Relaxed structures from a DFT study of B on C's site at the C core of the basal 90° Shockley partial in SiC (P63mc)

They can include metastable forms and reference structures, such as a clean host or a free molecule. Learned potentials proposed many of the starting structures, and made any amorphous part.

The defect in the dipole's cell (BC447Si448, charge +1), relaxed in r2SCAN:
896
Lattice="19.5527 -20.1928 -1.5565 17.7566 20.1928 1.5522 0 0 12.3107" pbc="T T T"
C 17.574 -17.965 -0.017
Si 19.363 -17.341 -0.014
C 19.452 -15.449 -0.014
Si 15.936 -14.794 -0.012
Si 21.239 -14.823 -0.016
C 15.969 -12.904 -0.011
C 21.282 -12.922 -0.016
Si 14.205 -12.274 -0.01
Si 19.511 -12.288 -0.014
Si 24.852 -12.314 -0.023
C 14.205 -10.399 -0.009
C 19.522 -10.396 -0.011
C 24.866 -10.403 -0.016
Si 12.431 -9.788 -0.008
Si 17.744 -9.766 -0.009
Si 23.085 -9.757 -0.013
Si 28.432 -9.766 -0.017
C 12.415 -7.912 -0.01
C 17.724 -7.873 -0.007
C 23.078 -7.847 -0.009
C 28.442 -7.836 -0.01
Si 8.881 -7.329 -0.015
Si 14.178 -7.284 -0.006
Si 19.494 -7.242 -0.008
Si 24.859 -7.2 -0.009
Si 30.233 -7.209 -0.018
C 8.886 -5.455 -0.031
C 14.138 -5.407 -0.002
C 19.441 -5.351 -0.005
C 24.831 -5.288 -0.003
C 30.259 -5.292 -0.021
Si 10.655 -4.872 -0.01
Si 5.401 -4.805 -0.023
Si 15.885 -4.75 -0.003
Si 21.207 -4.707 -0.008
Si 32.079 -4.691 -0.012
Si 26.62 -4.62 0.031
C 10.664 -3.04 -0.006
C 5.476 -2.923 -0.029
C 15.786 -2.859 0.004
C 21.091 -2.811 -0.01
C 32.16 -2.785 -0.018
Si 14.006 -2.258 0.006
Si 3.764 -2.234 -0.004
Si 19.274 -2.198 -0.003
Si 24.645 -2.115 0.013
Si 30.372 -2.108 -0.029
C 13.809 -0.371 0.025
C 3.99 -0.34 0.03
C 19.062 -0.312 -0.001
C 36.001 -0.304 -0.01
C 26.565 -2.685 0.091
Si 12.027 0.221 0.051
Si 5.822 0.252 0.059
Si 27.169 0.54 0.371
Si 9.459 0.185 1.015
C 8.086 -2.853 1.41
Si 25.08 0.537 1.405
C 8.96 2.058 1.41
C 20.224 -17.98 1.529
Si 22.029 -17.361 1.529
C 22.115 -15.467 1.524
C 16.804 -15.432 1.525
Si 23.914 -14.852 1.516
Si 18.581 -14.807 1.524
C 13.324 -12.879 1.53
C 18.622 -12.912 1.525
C 23.952 -12.942 1.518
Si 16.856 -12.281 1.526
Si 22.177 -12.296 1.522
C 11.548 -10.404 1.531
C 16.861 -10.397 1.528
C 22.192 -10.396 1.526
C 27.54 -10.416 1.521
Si 9.773 -9.799 1.53
Si 15.087 -9.776 1.53
Si 20.41 -9.762 1.528
Si 25.761 -9.758 1.523
C 9.766 -7.927 1.522
C 15.067 -7.893 1.531
C 20.394 -7.863 1.531
C 25.763 -7.836 1.529
Si 11.536 -7.322 1.533
Si 16.829 -7.257 1.532
Si 22.17 -7.227 1.53
Si 27.549 -7.191 1.534
C 11.515 -5.456 1.538
C 6.271 -5.411 1.525
C 16.778 -5.372 1.536
C 22.122 -5.332 1.532
C 27.557 -5.271 1.546
Si 8.042 -4.827 1.498
Si 13.254 -4.788 1.536
Si 18.534 -4.727 1.534
Si 23.895 -4.677 1.534
Si 29.384 -4.658 1.532
C 2.883 -2.866 1.54
C 13.178 -2.898 1.545
C 18.42 -2.833 1.536
C 23.779 -2.782 1.536
C 29.453 -2.76 1.532
Si 6.293 -2.341 1.521
Si 11.414 -2.31 1.525
Si 16.621 -2.217 1.544
Si 21.944 -2.174 1.534
Si 33.112 -2.174 1.526
C 1.328 -0.317 1.546
C 21.697 -0.292 1.532
C 33.355 -0.281 1.499
Si 19.9 0.329 1.542
Si 35.153 0.336 1.521
Si 29.923 0.395 1.524
C 3.341 2.193 1.542
C 14.386 2.174 1.548
C 19.728 2.222 1.543
Si 10.753 2.743 1.515
Si 5.165 2.799 1.532
Si 16.159 2.821 1.545
Si 21.472 2.868 1.541
Si 31.854 2.895 1.543
C 10.684 4.644 1.526
C 5.243 4.694 1.529
C 16.069 4.711 1.542
C 21.397 4.753 1.547
C 31.919 4.782 1.543
Si 7.053 5.297 1.506
Si 12.469 5.309 1.537
Si 17.84 5.356 1.543
Si 28.425 5.462 1.55
C 7.077 7.218 1.525
C 12.442 7.219 1.539
C 17.798 7.251 1.544
C 28.425 7.328 1.546
Si 10.653 7.847 1.535
Si 16.013 7.869 1.543
Si 21.343 7.892 1.547
C 10.657 9.765 1.54
C 16.006 9.763 1.544
C 21.331 9.773 1.547
C 26.644 9.787 1.546
Si 14.228 10.399 1.543
Si 19.558 10.398 1.545
Si 24.869 10.394 1.546
C 14.25 12.306 1.546
C 19.573 12.29 1.546
C 24.869 12.269 1.543
Si 16.038 12.928 1.546
Si 21.346 12.903 1.544
C 16.093 14.823 1.548
C 21.388 14.786 1.546
Si 17.886 15.449 1.549
Si 16.248 17.994 1.55
Si 27.661 -2.093 1.607
C 6.536 -0.499 1.645
C 11.163 -0.433 1.566
C 16.4 -0.332 1.561
Si 3.125 0.305 1.554
Si 14.582 0.282 1.584
C 30.08 2.29 1.558
C 24.91 2.39 1.553
Si 26.662 2.994 1.603
C 26.664 4.851 1.575
Si 23.148 5.408 1.553
C 23.119 7.289 1.551
Si 26.651 7.922 1.552
C 17.999 17.346 1.552
C 28.154 -0.239 1.738
B 8.046 -0.716 1.969
C 8.886 -5.453 3.04
Si 24.685 -2.119 3.045
C 24.413 -0.236 3.002
C 30.816 -0.249 3.014
Si 22.558 0.362 3.05
Si 7.929 2.688 2.961
C 7.954 4.614 3.022
C 17.569 -17.964 3.063
Si 19.359 -17.34 3.065
C 19.449 -15.448 3.063
Si 15.947 -14.781 3.065
Si 21.236 -14.821 3.061
C 15.976 -12.896 3.067
C 21.281 -12.921 3.061
Si 14.208 -12.276 3.07
Si 19.509 -12.287 3.064
Si 24.854 -12.315 3.054
C 14.207 -10.402 3.07
C 19.521 -10.396 3.067
C 24.868 -10.404 3.062
Si 12.434 -9.793 3.069
Si 17.743 -9.767 3.068
Si 23.085 -9.758 3.064
Si 28.432 -9.765 3.062
C 12.421 -7.923 3.066
C 17.723 -7.874 3.071
C 23.078 -7.847 3.068
C 28.442 -7.836 3.073
Si 8.885 -7.332 3.055
Si 14.179 -7.285 3.069
Si 19.493 -7.242 3.07
Si 24.86 -7.201 3.068
Si 30.234 -7.209 3.074
C 14.14 -5.407 3.071
C 19.439 -5.353 3.073
C 24.834 -5.291 3.069
C 30.261 -5.292 3.083
Si 5.402 -4.811 3.078
Si 10.64 -4.84 3.067
Si 15.883 -4.747 3.075
Si 21.204 -4.708 3.071
Si 32.085 -4.699 3.073
Si 26.623 -4.622 3.075
C 5.488 -2.933 3.085
C 10.61 -2.939 3.078
C 15.778 -2.854 3.081
C 21.085 -2.816 3.072
C 32.18 -2.804 3.077
C 26.573 -2.689 3.079
Si 8.873 -2.38 3.052
Si 3.765 -2.241 3.085
Si 13.991 -2.25 3.09
Si 19.271 -2.199 3.076
Si 30.41 -2.112 3.069
C 13.696 -0.37 3.139
C 3.945 -0.345 3.108
C 19.051 -0.315 3.074
C 35.992 -0.302 3.073
Si 0.49 0.322 3.089
Si 5.726 0.253 3.124
Si 17.255 0.311 3.087
Si 32.558 0.361 3.051
C 6.054 2.127 3.056
C 11.665 2.108 3.082
C 17.074 2.204 3.082
C 22.356 2.249 3.082
C 32.707 2.256 3.075
C 27.525 2.38 3.149
Si 13.46 2.778 3.087
Si 18.829 2.845 3.079
Si 24.072 2.933 3.102
Si 34.48 2.872 3.074
Si 29.275 3.001 3.093
C 13.377 4.674 3.078
C 18.743 4.732 3.081
C 24.031 4.806 3.103
C 29.298 4.855 3.084
Si 9.757 5.266 3.06
Si 15.159 5.333 3.081
Si 20.502 5.377 3.084
Si 25.783 5.449 3.109
Si 31.068 5.439 3.082
C 9.757 7.195 3.073
C 15.121 7.236 3.082
C 20.464 7.266 3.084
C 25.77 7.318 3.094
Si 7.978 7.856 3.066
Si 13.332 7.856 3.08
Si 18.683 7.88 3.083
Si 23.995 7.91 3.089
Si 29.31 7.923 3.085
C 13.331 9.762 3.082
C 18.672 9.767 3.083
C 23.985 9.78 3.084
Si 11.552 10.414 3.08
Si 16.898 10.399 3.083
Si 22.215 10.4 3.084
C 11.567 12.339 3.084
C 16.918 12.297 3.084
C 22.225 12.288 3.084
Si 13.365 12.949 3.083
Si 18.698 12.919 3.085
Si 23.999 12.888 3.08
C 13.41 14.849 3.084
C 18.752 14.81 3.087
Si 20.533 15.43 3.086
Si 15.218 15.466 3.086
C 15.324 17.365 3.087
Si 18.9 17.98 3.092
Si 11.815 0.213 3.175
Si 27.873 0.566 3.443
Si 8.356 0.165 4.441
Si 29.966 0.542 4.472
C 8.801 2.029 4.485
C 20.223 -17.977 4.602
Si 22.027 -17.356 4.604
C 22.114 -15.463 4.598
C 16.801 -15.433 4.604
Si 18.579 -14.808 4.603
Si 23.914 -14.849 4.59
C 13.322 -12.887 4.608
C 18.622 -12.912 4.604
C 23.952 -12.941 4.593
Si 16.856 -12.281 4.606
Si 22.176 -12.295 4.599
C 11.55 -10.405 4.608
C 16.861 -10.397 4.608
C 22.192 -10.396 4.603
C 27.539 -10.416 4.597
Si 9.775 -9.804 4.604
Si 15.086 -9.775 4.608
Si 20.41 -9.761 4.605
Si 25.761 -9.757 4.601
C 9.768 -7.936 4.592
C 15.065 -7.89 4.61
C 20.395 -7.861 4.608
C 25.762 -7.834 4.607
Si 11.536 -7.327 4.599
Si 16.829 -7.257 4.61
Si 22.173 -7.224 4.607
Si 27.544 -7.181 4.612
C 6.258 -5.457 4.607
C 11.517 -5.46 4.597
C 16.777 -5.371 4.613
C 22.129 -5.326 4.609
C 27.535 -5.247 4.625
Si 8.022 -4.882 4.589
Si 13.262 -4.802 4.613
Si 18.533 -4.727 4.612
Si 23.907 -4.669 4.607
Si 29.338 -4.607 4.608
C 8.056 -3.016 4.557
C 2.883 -2.864 4.623
C 13.198 -2.92 4.623
C 18.418 -2.834 4.614
C 23.813 -2.766 4.599
C 29.336 -2.632 4.605
Si 6.367 -2.306 4.617
Si 16.621 -2.218 4.619
Si 21.955 -2.172 4.603
Si 33.122 -2.175 4.608
C 1.346 -0.317 4.638
C 16.41 -0.332 4.623
C 21.698 -0.292 4.58
C 33.355 -0.282 4.605
Si 14.601 0.285 4.639
Si 19.899 0.329 4.602
Si 35.151 0.338 4.615
Si 25.12 0.388 4.601
C 3.359 2.19 4.628
C 14.402 2.177 4.621
C 19.723 2.222 4.617
C 24.958 2.288 4.634
C 30.138 2.393 4.621
Si 10.701 2.673 4.597
Si 5.19 2.784 4.619
Si 16.167 2.824 4.62
Si 21.465 2.868 4.618
Si 31.888 2.938 4.616
C 10.653 4.604 4.607
C 5.252 4.683 4.609
C 16.074 4.713 4.619
C 21.395 4.754 4.622
C 31.938 4.811 4.618
Si 7.061 5.284 4.58
Si 12.455 5.29 4.614
Si 17.843 5.357 4.62
Si 23.142 5.421 4.629
Si 28.425 5.451 4.633
C 7.08 7.211 4.6
C 12.434 7.208 4.617
C 17.8 7.252 4.621
C 23.116 7.297 4.627
C 28.425 7.321 4.626
Si 10.652 7.848 4.612
Si 16.014 7.87 4.62
Si 21.34 7.895 4.623
Si 26.652 7.92 4.63
C 10.657 9.766 4.617
C 16.007 9.764 4.621
C 21.329 9.775 4.621
C 26.644 9.784 4.621
Si 14.229 10.402 4.62
Si 19.557 10.399 4.622
Si 24.87 10.392 4.621
C 14.25 12.309 4.622
C 19.572 12.29 4.623
C 24.87 12.27 4.618
Si 16.038 12.929 4.623
Si 21.345 12.902 4.624
C 16.093 14.824 4.625
C 21.388 14.785 4.625
Si 17.886 15.451 4.626
C 17.998 17.349 4.631
Si 16.245 17.994 4.628
Si 11.441 -2.37 4.657
Si 27.38 -2.064 4.674
C 6.595 -0.409 4.651
Si 3.157 0.303 4.661
Si 26.668 2.976 4.676
C 26.662 4.838 4.651
C 26.894 -0.232 4.8
C 11.031 -0.545 4.855
C 9.507 -0.588 5.593
Si 8.988 -2.411 6.034
C 17.572 -17.964 6.138
Si 19.361 -17.339 6.14
C 19.451 -15.448 6.141
Si 15.936 -14.794 6.143
Si 21.238 -14.821 6.138
C 15.969 -12.904 6.144
C 21.282 -12.92 6.139
Si 14.206 -12.275 6.145
Si 19.51 -12.287 6.142
Si 24.852 -12.311 6.131
C 14.206 -10.4 6.146
C 19.521 -10.396 6.144
C 24.866 -10.402 6.139
Si 12.432 -9.791 6.148
Si 17.744 -9.766 6.146
Si 23.084 -9.757 6.142
Si 28.432 -9.765 6.137
C 12.415 -7.916 6.146
C 17.723 -7.873 6.148
C 23.078 -7.847 6.146
C 28.442 -7.836 6.145
Si 8.886 -7.358 6.134
Si 19.494 -7.241 6.147
Si 24.859 -7.2 6.146
Si 30.233 -7.209 6.137
C 8.896 -5.507 6.115
C 19.441 -5.351 6.149
C 30.259 -5.291 6.134
Si 5.404 -4.814 6.144
Si 21.206 -4.707 6.147
Si 32.078 -4.691 6.143
C 5.486 -2.924 6.142
C 21.091 -2.811 6.145
C 32.16 -2.785 6.137
Si 30.372 -2.108 6.126
C 24.235 -0.26 6.104
C 36.003 -0.304 6.147
C 30.637 -0.216 6.078
Si 22.493 0.352 6.13
Si 32.489 0.372 6.123
C 11.696 2.115 6.141
Si 7.947 2.708 6.095
C 7.96 4.627 6.115
Si 9.761 5.275 6.141
C 9.758 7.201 6.149
Si 7.978 7.858 6.142
Si 14.177 -7.285 6.15
C 14.137 -5.407 6.155
C 24.831 -5.288 6.152
Si 10.656 -4.899 6.154
Si 15.884 -4.75 6.154
Si 26.62 -4.62 6.186
C 10.667 -3.069 6.166
C 15.785 -2.858 6.16
C 26.565 -2.685 6.247
Si 14.006 -2.256 6.168
Si 3.781 -2.238 6.165
Si 19.274 -2.198 6.151
Si 24.645 -2.115 6.168
C 13.796 -0.369 6.185
C 4.051 -0.346 6.212
C 19.062 -0.312 6.152
Si 12.008 0.228 6.233
Si 0.486 0.324 6.163
Si 17.251 0.311 6.164
C 6.094 2.134 6.173
C 17.072 2.204 6.162
C 22.347 2.248 6.153
C 32.694 2.257 6.154
C 27.513 2.357 6.228
Si 13.475 2.794 6.152
Si 18.83 2.842 6.159
Si 24.066 2.937 6.156
Si 29.266 2.949 6.176
Si 34.475 2.869 6.155
C 13.384 4.685 6.154
C 18.743 4.731 6.16
C 24.028 4.807 6.16
C 29.292 4.823 6.17
Si 15.164 5.338 6.156
Si 20.503 5.375 6.161
Si 25.783 5.447 6.183
Si 31.062 5.427 6.16
C 15.124 7.238 6.158
C 20.464 7.266 6.162
C 25.77 7.316 6.17
Si 13.335 7.857 6.154
Si 18.684 7.879 6.161
Si 23.995 7.908 6.166
Si 29.31 7.923 6.163
C 13.333 9.761 6.157
C 18.672 9.767 6.161
C 23.985 9.778 6.161
Si 11.554 10.41 6.157
Si 16.898 10.399 6.16
Si 22.211 10.393 6.162
C 11.573 12.328 6.162
C 16.918 12.297 6.162
C 22.218 12.275 6.161
Si 13.367 12.946 6.163
Si 18.697 12.918 6.162
Si 23.99 12.866 6.161
C 13.415 14.845 6.166
C 18.751 14.809 6.164
Si 20.533 15.431 6.167
Si 15.221 15.465 6.165
C 15.33 17.363 6.168
Si 18.901 17.981 6.174
Si 5.921 0.244 6.266
Si 27.169 0.54 6.526
Si 9.429 0.206 7.398
C 8.069 -3.037 7.549
Si 8.029 -4.885 7.635
Si 25.079 0.537 7.56
C 8.975 2.09 7.566
C 20.222 -17.979 7.68
Si 22.027 -17.358 7.68
C 22.115 -15.464 7.677
C 16.803 -15.432 7.681
Si 18.58 -14.807 7.679
Si 23.914 -14.849 7.669
C 13.325 -12.88 7.685
C 18.622 -12.912 7.68
C 23.952 -12.94 7.671
Si 16.856 -12.281 7.682
Si 22.177 -12.295 7.677
C 11.55 -10.407 7.688
C 16.861 -10.398 7.684
C 22.191 -10.395 7.681
C 27.539 -10.414 7.676
Si 9.775 -9.806 7.687
Si 15.086 -9.777 7.686
Si 20.409 -9.762 7.683
Si 25.76 -9.757 7.678
C 9.767 -7.939 7.68
C 15.067 -7.894 7.687
C 20.394 -7.863 7.686
C 25.763 -7.835 7.684
Si 11.535 -7.328 7.693
Si 16.829 -7.258 7.688
Si 22.17 -7.226 7.685
Si 27.549 -7.191 7.689
C 6.256 -5.455 7.679
C 11.516 -5.467 7.7
C 16.779 -5.372 7.691
C 22.122 -5.332 7.687
C 27.557 -5.271 7.702
Si 13.252 -4.791 7.694
Si 18.534 -4.727 7.689
Si 23.895 -4.676 7.689
Si 29.383 -4.658 7.687
C 2.884 -2.87 7.694
C 13.18 -2.899 7.705
C 18.422 -2.833 7.691
C 23.779 -2.782 7.691
C 29.453 -2.76 7.688
Si 6.369 -2.36 7.686
Si 11.414 -2.315 7.698
Si 16.625 -2.217 7.699
Si 21.944 -2.174 7.689
Si 33.111 -2.174 7.681
C 1.339 -0.317 7.698
C 16.406 -0.332 7.712
C 21.697 -0.292 7.686
C 33.353 -0.281 7.653
Si 3.144 0.305 7.712
Si 14.593 0.285 7.736
Si 19.9 0.329 7.695
Si 35.15 0.337 7.675
Si 29.922 0.395 7.679
C 3.347 2.194 7.697
C 14.389 2.177 7.704
C 19.728 2.222 7.697
C 30.08 2.29 7.714
C 24.91 2.39 7.708
Si 5.172 2.797 7.691
Si 10.762 2.759 7.669
Si 16.162 2.823 7.7
Si 21.472 2.867 7.696
Si 31.854 2.895 7.698
C 5.245 4.694 7.682
C 10.69 4.656 7.683
C 16.071 4.713 7.697
C 21.397 4.753 7.701
C 31.919 4.781 7.698
C 26.664 4.851 7.731
Si 7.053 5.303 7.657
Si 12.473 5.315 7.693
Si 17.841 5.357 7.698
Si 23.148 5.407 7.708
Si 28.425 5.461 7.705
C 7.077 7.223 7.676
C 12.444 7.223 7.695
C 17.799 7.252 7.699
C 23.12 7.288 7.705
C 28.426 7.327 7.701
Si 10.655 7.85 7.69
Si 16.014 7.87 7.698
Si 21.342 7.89 7.702
Si 26.652 7.919 7.707
C 10.657 9.767 7.695
C 16.007 9.764 7.699
C 21.329 9.769 7.7
C 26.645 9.783 7.7
Si 14.228 10.4 7.698
Si 19.557 10.397 7.7
Si 24.868 10.385 7.701
C 14.25 12.306 7.701
C 19.571 12.288 7.701
C 24.867 12.255 7.697
Si 16.038 12.928 7.702
Si 21.345 12.899 7.701
C 16.093 14.823 7.704
C 21.387 14.783 7.701
Si 17.886 15.449 7.705
C 17.998 17.345 7.709
Si 16.248 17.994 7.706
Si 27.66 -2.093 7.763
C 11.178 -0.424 7.757
Si 26.661 2.994 7.758
C 6.743 -0.524 7.894
C 28.153 -0.239 7.893
C 8.265 -0.528 8.619
Si 8.811 -2.353 9.08
Si 7.935 2.727 9.121
C 17.569 -17.964 9.218
Si 19.359 -17.34 9.219
C 19.449 -15.448 9.218
Si 15.947 -14.781 9.221
Si 21.236 -14.821 9.216
C 15.976 -12.896 9.222
C 21.281 -12.92 9.216
Si 14.208 -12.276 9.225
Si 19.51 -12.287 9.22
Si 24.854 -12.313 9.21
C 14.207 -10.403 9.226
C 19.521 -10.396 9.222
C 24.867 -10.403 9.217
Si 12.434 -9.794 9.226
Si 17.743 -9.767 9.224
Si 23.085 -9.757 9.22
Si 28.432 -9.765 9.218
C 12.421 -7.925 9.226
C 17.723 -7.875 9.226
C 23.078 -7.847 9.223
C 28.441 -7.836 9.228
Si 8.883 -7.337 9.214
Si 14.179 -7.286 9.225
Si 19.493 -7.242 9.225
Si 24.86 -7.201 9.223
Si 30.233 -7.209 9.23
C 8.88 -5.475 9.196
C 14.141 -5.409 9.226
C 19.44 -5.353 9.228
C 24.834 -5.291 9.225
C 30.261 -5.292 9.239
Si 5.405 -4.816 9.225
Si 10.623 -4.832 9.217
Si 15.884 -4.749 9.23
Si 21.205 -4.709 9.226
Si 32.085 -4.699 9.229
Si 26.623 -4.622 9.231
C 5.492 -2.937 9.23
C 10.578 -2.936 9.222
C 15.785 -2.855 9.235
C 21.086 -2.816 9.227
C 32.179 -2.804 9.233
C 26.573 -2.689 9.234
Si 3.776 -2.246 9.232
Si 14.001 -2.249 9.243
Si 19.273 -2.199 9.231
Si 24.685 -2.119 9.2
Si 30.409 -2.112 9.225
C 19.054 -0.315 9.228
C 35.989 -0.302 9.223
C 24.412 -0.236 9.157
C 30.815 -0.249 9.17
Si 0.485 0.323 9.237
Si 17.259 0.312 9.241
Si 22.557 0.361 9.205
Si 32.557 0.361 9.206
C 6.062 2.131 9.21
C 11.672 2.118 9.236
C 17.075 2.204 9.237
C 22.356 2.249 9.237
C 32.706 2.256 9.231
Si 13.463 2.785 9.243
Si 18.83 2.845 9.235
Si 34.479 2.872 9.229
Si 29.275 3.001 9.249
C 7.952 4.642 9.174
C 13.38 4.68 9.234
C 18.743 4.732 9.237
C 29.298 4.854 9.239
Si 9.759 5.278 9.216
Si 15.161 5.336 9.237
Si 20.503 5.376 9.239
Si 31.069 5.438 9.238
C 9.758 7.203 9.228
C 15.123 7.238 9.237
C 20.464 7.266 9.24
Si 7.977 7.859 9.221
Si 13.334 7.859 9.236
Si 18.684 7.879 9.238
Si 23.995 7.907 9.245
Si 29.311 7.92 9.241
C 13.331 9.764 9.237
C 18.672 9.767 9.239
C 23.984 9.775 9.24
Si 11.552 10.415 9.235
Si 16.898 10.398 9.238
Si 22.211 10.392 9.24
C 11.567 12.339 9.239
C 16.918 12.297 9.24
C 22.216 12.273 9.239
Si 13.364 12.949 9.239
Si 18.697 12.917 9.24
Si 23.989 12.868 9.236
C 13.409 14.849 9.24
C 18.751 14.808 9.242
Si 20.533 15.428 9.242
Si 15.217 15.466 9.242
C 15.322 17.364 9.241
Si 18.903 17.979 9.247
C 13.73 -0.366 9.289
C 3.965 -0.348 9.254
Si 5.758 0.242 9.284
Si 11.87 0.221 9.332
C 27.525 2.38 9.304
Si 24.071 2.933 9.258
C 24.031 4.806 9.258
Si 25.783 5.449 9.265
C 25.771 7.317 9.25
Si 27.873 0.566 9.598
Si 8.336 0.227 10.413
Si 29.966 0.542 10.628
C 8.787 2.086 10.648
Si 23.913 -14.849 10.745
C 23.952 -12.94 10.748
C 11.512 -5.452 10.75
Si 8.019 -4.853 10.726
C 8.056 -2.991 10.674
C 21.697 -0.292 10.736
Si 10.687 2.683 10.747
Si 7.059 5.291 10.738
C 20.222 -17.979 10.756
Si 22.026 -17.357 10.756
C 22.114 -15.464 10.753
C 16.802 -15.434 10.76
Si 18.58 -14.809 10.759
C 13.321 -12.886 10.764
C 18.622 -12.913 10.759
Si 16.856 -12.281 10.762
Si 22.177 -12.295 10.755
C 11.548 -10.403 10.765
C 16.861 -10.397 10.764
C 22.192 -10.396 10.758
C 27.538 -10.417 10.753
Si 9.773 -9.798 10.765
Si 15.087 -9.775 10.764
Si 20.41 -9.761 10.761
Si 25.761 -9.757 10.757
C 9.764 -7.926 10.758
C 15.066 -7.891 10.765
C 20.395 -7.861 10.764
C 25.761 -7.834 10.762
Si 11.533 -7.319 10.755
Si 16.829 -7.257 10.765
Si 22.173 -7.224 10.763
Si 27.544 -7.182 10.768
C 6.259 -5.453 10.759
C 16.778 -5.372 10.768
C 22.129 -5.326 10.765
C 27.535 -5.247 10.78
Si 13.261 -4.802 10.765
Si 18.534 -4.727 10.768
Si 23.907 -4.67 10.762
Si 29.338 -4.607 10.764
C 2.879 -2.866 10.768
C 13.202 -2.924 10.77
C 18.42 -2.834 10.77
C 23.813 -2.766 10.755
C 29.336 -2.632 10.76
Si 11.447 -2.366 10.775
Si 6.37 -2.29 10.761
Si 16.625 -2.218 10.775
Si 21.955 -2.172 10.759
Si 33.122 -2.175 10.763
Si 27.38 -2.064 10.829
C 6.591 -0.399 10.831
C 1.334 -0.317 10.78
C 16.42 -0.332 10.78
C 33.355 -0.283 10.76
Si 3.138 0.303 10.795
Si 14.618 0.286 10.793
Si 19.898 0.329 10.758
Si 35.15 0.337 10.768
Si 25.12 0.388 10.756
C 3.352 2.192 10.775
C 14.403 2.178 10.778
C 19.723 2.221 10.773
C 24.958 2.288 10.789
C 30.138 2.393 10.777
Si 5.184 2.789 10.767
Si 16.168 2.825 10.776
Si 21.465 2.867 10.774
Si 31.888 2.938 10.772
Si 26.668 2.976 10.832
C 10.655 4.614 10.761
C 5.25 4.688 10.761
C 16.074 4.714 10.775
C 21.395 4.754 10.778
C 26.662 4.838 10.807
C 31.939 4.811 10.774
Si 12.454 5.294 10.769
Si 17.843 5.358 10.776
Si 23.142 5.42 10.785
Si 28.425 5.45 10.788
C 7.079 7.216 10.757
C 12.435 7.212 10.772
C 17.8 7.253 10.777
C 23.116 7.296 10.783
C 28.426 7.32 10.782
Si 10.652 7.85 10.768
Si 16.015 7.87 10.776
Si 21.34 7.893 10.78
Si 26.652 7.919 10.787
C 10.657 9.767 10.773
C 16.007 9.764 10.777
C 21.328 9.771 10.779
C 26.645 9.783 10.78
Si 14.229 10.402 10.776
Si 19.556 10.397 10.778
Si 24.869 10.389 10.778
C 14.25 12.309 10.778
C 19.57 12.288 10.779
C 24.868 12.261 10.774
Si 16.038 12.929 10.779
Si 21.344 12.899 10.778
C 16.092 14.823 10.78
C 21.387 14.781 10.779
Si 17.886 15.45 10.781
C 17.996 17.348 10.783
Si 16.244 17.994 10.781
C 11.092 -0.532 10.941
C 26.894 -0.232 10.955
C 9.577 -0.536 11.535
Si 9.01 -2.329 12.105
C 30.638 -0.216 12.234
Si 7.932 2.709 12.235
C 24.235 -0.26 12.26
Si 0.484 0.323 12.314
Si 17.251 0.311 12.323
Si 22.493 0.352 12.286
Si 32.491 0.371 12.278
C 6.07 2.139 12.32
C 11.688 2.11 12.293
C 17.072 2.203 12.318
C 22.347 2.248 12.308
C 32.695 2.257 12.309
Si 13.47 2.792 12.306
Si 18.83 2.842 12.315
Si 24.066 2.937 12.311
Si 29.266 2.949 12.332
Si 34.476 2.868 12.311
C 7.953 4.63 12.278
C 13.382 4.683 12.309
C 18.743 4.73 12.316
C 24.028 4.807 12.316
C 29.292 4.823 12.325
Si 9.757 5.273 12.296
Si 15.162 5.337 12.311
Si 20.503 5.375 12.318
Si 25.782 5.447 12.339
Si 31.061 5.427 12.316
C 9.757 7.201 12.305
C 15.123 7.238 12.313
C 20.464 7.266 12.319
C 25.77 7.316 12.327
Si 7.977 7.857 12.3
Si 13.334 7.856 12.31
Si 18.684 7.879 12.317
Si 23.995 7.909 12.323
Si 29.309 7.924 12.318
C 13.333 9.761 12.313
C 18.672 9.767 12.317
C 23.985 9.779 12.319
Si 11.554 10.41 12.313
Si 16.897 10.398 12.316
Si 22.211 10.394 12.317
C 11.573 12.328 12.317
C 16.917 12.297 12.318
C 22.218 12.276 12.317
Si 13.367 12.946 12.319
Si 18.697 12.918 12.318
Si 23.991 12.872 12.313
C 13.415 14.845 12.322
C 18.75 14.809 12.319
Si 20.532 15.43 12.318
Si 15.221 15.465 12.32
C 15.33 17.363 12.322
Si 18.898 17.98 12.323
C 27.513 2.357 12.383
